Relaxed surfaces of BiInO3 (C2/c)

Miller indices refer to the conventional cell with roughly a = 10.1 Å, b = 5.9 Å, c = 10.2 Å, beta = 108.3°. A slab's termination, or an adsorbate's site, needn't be the most stable one. Unless it was free, the lattice is the bulk crystal's, which may come from another functional.

A (111) slab (12 Bi, 12 In and 36 O atoms), relaxed in r2SCAN:
60
Lattice="5.8552 0 0 0.2058 11.8922 0 0 0 27.2167" pbc="T T F"
O 3.822 1.907 7.348
O 2.081 4.359 7.363
Bi 4.091 3.985 7.499
Bi 1.536 1.289 7.649
O 0.23 11.731 8.537
O 0.565 2.511 9.073
O 2.632 0.23 9.166
In 4.49 1.312 9.31
O 5.428 5.543 9.333
In 1.512 4.467 9.36
O 3.597 3.434 9.541
In 1.517 10.437 9.508
In 4.474 7.453 9.604
O 0.341 8.634 9.68
O 2.698 6.231 9.881
O 3.012 8.961 9.991
Bi 1.626 7.627 11.136
Bi 4.616 4.709 11.217
O 4.864 1.377 11.435
O 0.931 4.375 11.471
O 1.276 10.977 11.524
O 4.876 6.927 11.632
Bi 1.155 1.258 11.719
Bi 4.399 10.296 11.94
O 2.942 8.922 12.865
O 5.659 9.3 13.397
O 3.48 11.574 13.371
O 2.368 2.497 13.535
In 1.406 4.476 13.549
In 4.313 1.522 13.608
In 4.416 7.468 13.608
O 0.402 0.547 13.682
In 1.57 10.46 13.667
O 5.351 3.363 13.845
O 3.172 5.636 13.82
O 5.889 6.014 14.351
Bi 4.432 4.641 15.277
Bi 1.615 1.786 15.497
O 3.955 8.009 15.585
O 1.699 3.96 15.693
O 2.045 10.562 15.746
O 3.761 1.667 15.781
Bi 4.216 10.228 16
Bi 1.35 7.31 16.08
O 5.82 5.976 17.226
O 0.278 8.706 17.336
O 2.635 6.303 17.536
In 4.357 7.484 17.613
In 1.459 4.5 17.709
O 5.235 11.503 17.676
In 4.136 1.732 17.907
O 3.403 9.393 17.883
In 1.464 10.469 17.857
O 2.205 0.533 18.143
O 0.138 2.815 18.05
O 2.746 3.206 18.679
Bi 1.234 1.755 19.568
Bi 4.74 10.952 19.718
O 4.804 1.137 19.868
O 0.895 10.577 19.853

A (111) slab (12 Bi, 12 In and 36 O atoms), relaxed in r2SCAN with the first 24 atoms held:
60
Lattice="5.8552 0 0 0.2058 11.8922 0 0 0 27.2167" pbc="T T F"
O 1.351 11.003 11.438
O 4.843 1.446 11.467
O 0.976 4.548 11.542
O 4.673 6.883 11.57
Bi 1.138 1.249 11.716
Bi 4.353 10.275 11.886
O 2.951 8.926 12.903
O 5.662 9.263 13.298
O 3.472 11.567 13.37
In 4.313 1.522 13.608
O 2.369 2.517 13.564
In 1.43 4.489 13.618
In 4.416 7.468 13.608
In 1.546 10.448 13.599
O 0.401 0.527 13.653
O 5.359 3.369 13.846
O 3.169 5.673 13.919
O 5.88 6.01 14.314
Bi 4.478 4.662 15.33
Bi 1.632 1.795 15.501
O 4.158 8.053 15.646
O 2 10.389 15.675
O 3.783 1.598 15.75
O 1.625 3.934 15.778
Bi 4.386 5.069 7.207
O 4.182 7.084 7.355
O 2.445 4.457 7.478
Bi 1.518 1.511 7.876
O 0.15 0.068 8.74
O 5.822 2.769 8.729
O 3.066 11.837 8.791
In 1.516 4.429 9.346
O 5.359 5.411 9.272
In 4.437 7.529 9.326
In 4.378 1.315 9.417
In 1.604 10.401 9.43
O 2.602 2.516 9.479
O 0.357 8.658 9.731
O 2.669 6.145 9.91
O 3.034 8.939 10.09
Bi 1.657 7.582 11.132
Bi 4.662 4.803 11.25
Bi 4.169 10.133 15.967
Bi 1.319 7.355 16.085
O 5.797 5.997 17.126
O 0.307 8.791 17.307
O 2.619 6.278 17.486
O 0.168 0.528 17.737
In 4.247 1.73 17.8
In 1.372 4.536 17.787
In 4.394 7.407 17.891
O 3.472 9.525 17.944
In 1.46 10.507 17.871
O 5.765 3.1 18.425
O 2.804 0.275 18.487
O 2.62 2.976 18.477
Bi 1.252 1.533 19.341
O 0.531 10.48 19.739
O 4.649 7.853 19.862
Bi 4.445 9.868 20.01

A (11-1) slab (12 Bi, 12 In and 36 O atoms), relaxed in r2SCAN with the first 22 atoms held:
60
Lattice="5.8552 0 0 -0.0364 10.3323 0 0 0 29.0121" pbc="T T F"
In 4.389 2.579 12.073
In 1.43 7.753 12.095
O 5.794 1.13 12.909
O 2.65 1.647 12.864
Bi 4.478 9.249 12.947
O 5.359 7.29 13.14
O 4.843 4.236 13.326
Bi 1.138 4.324 13.63
O 2.369 6.565 13.67
O 1.625 9.191 13.801
In 1.403 0.858 14.506
In 4.313 6.025 14.506
O 1.145 2.858 15.212
O 0.401 5.484 15.342
Bi 1.632 7.725 15.382
O 3.783 7.813 15.686
O 3.266 4.76 15.872
O 0.156 0.07 16.149
O 2.868 0.587 16.103
Bi 4.148 2.801 16.065
In 1.34 4.296 16.917
In 4.236 9.47 16.939
O 5.262 0.409 8.08
In 1.401 0.471 8.078
O 2.203 2.325 8.273
Bi 1.245 7.015 8.358
O 2.902 5.426 8.48
O 2.384 9.164 8.532
O 5.817 5.026 8.656
Bi 4.347 2.472 8.788
O 4.997 7.668 8.812
In 1.593 4.118 9.593
In 4.272 9.435 9.599
Bi 4.353 5.932 9.968
O 3.992 1.099 10.355
O 1.419 6.459 10.443
O 3.471 3.704 10.506
O 0.385 2.864 10.788
Bi 1.369 0.934 11.279
O 0.008 9.26 11.27
O 3.143 8.795 11.363
O 5.482 3.254 17.649
Bi 1.437 0.783 17.733
O 2.762 2.789 17.742
O 2.385 9.185 18.224
O 5.155 8.345 18.506
O 1.351 5.59 18.569
O 4.67 0.618 18.657
Bi 4.273 6.118 19.044
In 4.354 2.614 19.413
In 1.177 7.931 19.419
O 3.629 4.382 20.2
Bi 4.279 9.578 20.224
O 2.808 7.023 20.356
O 0.386 2.885 20.48
O 5.723 6.623 20.532
Bi 1.525 5.035 20.654
O 0.567 9.724 20.739
In 1.405 1.246 20.934
O 3.399 1.308 20.932

A (31-1) slab (16 Bi, 16 In and 48 O atoms), relaxed in r2SCAN with the first 32 atoms held:
80
Lattice="10.3324 0 0 -3.4347 9.6897 0 0 0 26.2421" pbc="T T F"
O -1.654 8.567 11.162
O 5.439 4.203 11.424
Bi 6.905 5.784 11.384
Bi 3.664 8.197 11.518
In -0.01 0.07 11.658
In 6.876 2.503 11.664
In 3.439 4.914 11.658
In 0.001 7.326 11.651
Bi 3.213 1.632 11.797
Bi -0.028 4.045 11.931
O 1.438 5.626 11.892
O 8.531 1.262 12.153
O -1.19 5.773 12.624
O 1.251 1.46 12.676
O 4.222 6.586 12.868
O 5.422 1.701 13.084
O 3.162 3.353 13.159
O 0.927 8.157 13.374
O 7.333 3.593 13.566
O 6.34 8.97 13.618
O 0.053 3.792 14.089
Bi 8.613 1.008 14.311
Bi 5.371 3.421 14.445
O 3.711 9.118 14.35
In 5.146 0.139 14.584
In 1.708 2.551 14.578
In -1.738 4.984 14.584
In 5.149 7.417 14.591
Bi 1.485 6.546 14.724
O 3.145 0.85 14.818
Bi -1.756 8.959 14.858
O 6.804 6.176 15.08
O 5.395 1.43 7.264
O 6.277 8.531 7.595
O 7.622 3.191 7.894
O 0.443 8.174 7.851
Bi 8.692 0.651 7.951
Bi 5.595 3.132 8.356
O 0.385 4.048 8.423
In 5.069 0.055 8.749
Bi 1.376 6.491 8.802
O 3.814 9.054 8.798
In -1.618 4.6 8.856
In 5.307 7.316 8.93
Bi -1.584 8.54 8.879
O 2.751 0.804 8.981
In 1.37 2.39 9.054
O 6.913 5.95 9.216
O -0.135 0.99 9.57
O -0.566 6.319 9.667
O 5.778 1.738 9.991
O 3.724 6.462 10.087
O 1.454 8.139 10.285
O 2.611 3.246 10.491
O 8.123 4.019 10.799
O 5.727 8.178 10.836
O 0.461 1.035 15.443
O -0.577 6.565 15.406
O 5.973 1.807 15.751
O 3.695 6.604 15.957
O 1.425 8.281 16.155
O 2.806 3.315 16.251
O 5.716 8.424 16.575
O 8.719 4.063 16.672
O -1.764 8.793 17.026
In 7.214 2.664 17.189
O 5.833 4.25 17.262
In -0.158 7.427 17.312
In -0.13 0.453 17.386
O 1.335 5.689 17.444
Bi 6.733 6.203 17.363
Bi 3.773 8.252 17.44
In 3.515 4.999 17.493
O 8.199 1.005 17.819
Bi 2.989 1.922 17.886
O 0.962 1.862 18.348
Bi -0.108 4.402 18.291
O 4.706 6.569 18.391
O -1.127 6.212 18.647
O 3.19 3.624 18.978

A (112) slab (16 Bi, 16 In and 48 O atoms), relaxed in r2SCAN with the first 32 atoms held:
80
Lattice="5.8552 0 0 -2.6007 15.4267 0 0 0 27.1664" pbc="T T F"
O 1.351 9.456 11.201
O 5.359 1.454 11.435
Bi 4.353 8.633 11.434
In 1.43 2.594 11.521
O -0.807 11.695 11.865
O 2.951 7.058 12.044
O 3.169 3.651 12.134
Bi 1.344 11.437 12.051
In 4.416 5.463 12.325
O -0.193 7.275 12.515
O 0.025 3.868 12.606
Bi -0.969 14.915 12.598
O 1.182 14.658 12.784
In 1.546 8.332 13.128
Bi 4.478 2.293 13.216
O 3.472 9.472 13.214
O 1.625 1.471 13.448
O 0.607 10.215 13.718
In -1.337 11.184 13.947
O 2.575 12.153 14.175
O 4.158 5.47 14.445
Bi 1.305 4.647 14.678
O -0.29 12.896 14.679
In 1.636 14.035 14.765
O 2 7.709 15.109
O -0.097 3.073 15.288
Bi 4.151 7.452 15.295
O -2.481 15.093 15.378
In 1.367 1.478 15.569
O 2.614 3.289 15.759
Bi 1.838 10.93 15.842
O 0.231 15.309 15.85
O 3.286 2.536 7.386
O -0.176 4.438 7.61
In 1.8 3.835 7.668
O 2.813 5.673 7.901
Bi 1.76 12.557 8.093
O -1.941 13.395 8.096
In -1.054 6.253 8.315
O 0.209 10.989 8.685
O 5.082 0.662 8.808
O 0.434 7.576 8.769
Bi -1.372 15.347 8.847
Bi 4.664 2.868 9.021
In 1.486 9.396 9.121
O 3.112 8.026 9.346
O 2.82 11.178 9.31
O 1.113 2.991 9.502
O 0.767 13.52 9.717
In -1.204 12.214 9.751
Bi 2.082 6.264 9.882
O 4.261 5.556 10.22
O -2.104 14.19 10.583
In 1.779 15.152 10.691
O 2.41 0.671 10.945
O 3.97 10.63 16.118
In 4.322 4.326 16.332
Bi -1.158 13.749 16.41
O 0.559 5.32 16.601
O 1.951 12.917 16.636
O 3.426 6.245 17.001
In 1.489 7.257 17.23
O -0.484 8.152 17.337
O 0.92 1.628 17.714
Bi 4.191 0.919 18.129
In -1.428 10.195 18.161
O 4.82 3.697 18.282
Bi 0.998 3.987 18.325
O 2.493 8.867 18.264
O 0.279 14.448 18.53
O 0.414 11.236 18.611
In 1.772 13.001 18.698
O 0.788 6.256 19.059
Bi -1.175 7.061 19.074
O 2.862 14.882 19.205
In 1.444 0.331 19.316
O 3.037 11.453 19.262
O 3.031 1.488 19.809
O -0.66 9.016 19.814
Bi 1.486 9.885 19.841
